Relaxed point defects in Sc18Co8SiGa4Ge (P4/mmm)

Each is one defect in a periodic cell, named by the atoms that it adds and removes. Nearby atoms may have rearranged, and its site needn't be the most stable one. Unless it was free, the lattice is the bulk crystal's, which may come from another functional.

One Sc vacancy (Co32Ga16Ge4Sc71Si4, net moment 2.4 μB), relaxed in r2SCAN:
127
Lattice="6.3936 6.3936 0 6.3936 -6.3936 0 0 0 -27.902" pbc="T T T"
Sc 4.831 -4.754 -25.877
Sc 7.956 -4.754 -25.877
Sc 4.831 -1.64 -25.877
Sc 7.956 -1.64 -25.877
Sc 1.604 -1.599 -25.777
Sc 11.183 -1.599 -25.777
Sc 4.79 1.599 -25.777
Sc 7.998 1.599 -25.777
Co 3.197 0 -24.385
Co 9.59 0 -24.385
Co 6.394 -6.369 -24.272
Co 6.394 -3.197 -24.301
Co 6.394 -0.025 -24.272
Co 6.394 3.197 -24.308
Co 3.216 -3.197 -24.226
Co 9.571 -3.197 -24.226
Sc 4.795 -1.584 -22.778
Sc 7.992 -1.584 -22.778
Sc 1.598 1.584 -22.778
Sc 11.189 1.584 -22.778
Sc 1.594 -1.586 -22.744
Sc 11.193 -1.586 -22.744
Sc 4.8 1.586 -22.744
Sc 7.987 1.586 -22.744
Si 6.394 -6.382 -20.992
Ga 3.207 -3.197 -20.996
Ga 6.394 -3.197 -21.03
Ga 9.58 -3.197 -20.996
Ga 3.197 0 -20.982
Si 6.394 -0.011 -20.992
Ga 9.59 0 -20.982
Ga 6.394 3.197 -20.993
Sc 4.807 -4.796 -19.228
Sc 7.98 -4.796 -19.228
Sc 4.807 -1.598 -19.228
Sc 7.98 -1.598 -19.228
Sc 4.802 1.593 -19.228
Sc 7.985 1.593 -19.228
Sc 4.802 4.801 -19.228
Sc 7.985 4.801 -19.228
Co 3.197 -3.197 -17.765
Co 3.196 3.197 -17.765
Co 0 0.001 -17.732
Co 3.197 0 -17.65
Co 6.394 -0.001 -17.732
Co 9.59 0 -17.65
Co 6.394 -3.197 -17.628
Co 6.394 3.197 -17.643
Sc 1.599 -1.599 -16.161
Sc 4.793 -1.598 -16.16
Sc 7.994 -1.598 -16.16
Sc 1.6 1.598 -16.16
Sc 4.795 1.599 -16.161
Sc 7.993 1.599 -16.161
Sc 11.187 1.598 -16.16
Sc 4.795 4.795 -16.161
Ge 3.197 -3.197 -13.951
Sc 6.394 -3.197 -13.951
Ga 0 -0.001 -13.951
Sc 3.197 0 -13.951
Ga 6.394 0.001 -13.951
Sc 9.59 0 -13.951
Ge 3.196 3.197 -13.951
Sc 6.394 3.197 -13.951
Sc 1.599 -1.599 -11.741
Sc 4.793 -1.598 -11.742
Sc 7.994 -1.598 -11.742
Sc 1.6 1.598 -11.742
Sc 4.795 1.599 -11.741
Sc 7.993 1.599 -11.741
Sc 11.187 1.598 -11.742
Sc 4.795 4.795 -11.741
Co 6.394 -3.197 -10.274
Co 3.197 0 -10.252
Co 9.59 0 -10.252
Co 6.394 3.197 -10.259
Co 0 0.001 -10.17
Co 6.394 -0.001 -10.17
Co 3.197 -3.197 -10.137
Co 3.196 3.197 -10.137
Sc 4.807 -4.796 -8.674
Sc 7.98 -4.796 -8.674
Sc 4.807 -1.598 -8.674
Sc 7.98 -1.598 -8.674
Sc 4.802 1.593 -8.674
Sc 7.985 1.593 -8.674
Sc 4.802 4.801 -8.674
Sc 7.985 4.801 -8.674
Si 6.394 -6.382 -6.91
Ga 3.207 -3.197 -6.906
Ga 6.394 -3.197 -6.872
Ga 9.58 -3.197 -6.906
Ga 3.197 0 -6.92
Si 6.394 -0.011 -6.91
Ga 9.59 0 -6.92
Ga 6.394 3.197 -6.909
Sc 1.594 -1.586 -5.158
Sc 11.193 -1.586 -5.158
Sc 4.8 1.586 -5.158
Sc 7.987 1.586 -5.158
Sc 4.795 -1.584 -5.124
Sc 7.992 -1.584 -5.124
Sc 1.598 1.584 -5.124
Sc 11.189 1.584 -5.124
Co 3.216 -3.197 -3.676
Co 9.571 -3.197 -3.676
Co 6.394 -6.369 -3.63
Co 6.394 -3.197 -3.601
Co 6.394 -0.025 -3.63
Co 6.394 3.197 -3.594
Co 3.197 0 -3.517
Co 9.59 0 -3.517
Sc 1.604 -1.599 -2.125
Sc 11.183 -1.599 -2.125
Sc 4.79 1.599 -2.125
Sc 7.998 1.599 -2.125
Sc 4.831 -4.754 -2.025
Sc 7.956 -4.754 -2.025
Sc 4.831 -1.64 -2.025
Sc 7.956 -1.64 -2.025
Sc 3.197 0 0
Sc 9.59 0 0
Ga 6.394 0.119 0
Ge 3.333 3.197 0
Sc 6.394 3.197 0
Ge 9.454 3.197 0
Ga 6.394 6.275 0
